Relaxed crystal structures

AgCoO2 (P63/mmc), relaxed in r2SCAN:
{"group": "P6_3/mmc", "cell": {"a": 2.859, "c": 12.282}, "sites": [["Ag", "2c", "1/3", "2/3", 0.25], ["Co", "2a", 0, 0, 0], ["O", "4f", "1/3", "2/3", 0.0778]]}

CsHoO2 (P63/mmc), relaxed in r2SCAN:
{"group": "P6_3/mmc", "cell": {"a": 3.51, "c": 13.632}, "sites": [["Cs", "2c", "1/3", "2/3", 0.25], ["Ho", "2a", 0, 0, 0], ["O", "4f", "1/3", "2/3", 0.5817]]}

CsTlO2 (P63/mmc), relaxed in r2SCAN:
{"group": "P6_3/mmc", "cell": {"a": 3.552, "c": 13.366}, "sites": [["Cs", "2c", "1/3", "2/3", 0.25], ["Tl", "2a", 0, 0, 0], ["O", "4f", "1/3", "2/3", 0.5859]]}

AgScO2 (P63/mmc), relaxed in r2SCAN:
{"group": "P6_3/mmc", "cell": {"a": 3.204, "c": 12.401}, "sites": [["Ag", "2c", "1/3", "2/3", 0.25], ["Sc", "2a", 0, 0, 0], ["O", "4f", "1/3", "2/3", 0.0826]]}
